Relaxed crystal structures

LuHg2 (I4/mmm), relaxed in r2SCAN:
{"group": "I4/mmm", "cell": {"a": 3.507, "c": 11.274}, "sites": [["Lu", "2a", 0, 0, 0], ["Hg", "4e", 0, 0, 0.3341]]}

LuIn2 (P6/mmm), relaxed in r2SCAN:
{"group": "P6/mmm", "cell": {"a": 4.971, "c": 3.373}, "sites": [["Lu", "1a", 0, 0, 0], ["In", "2d", "1/3", "2/3", 0.5]]}
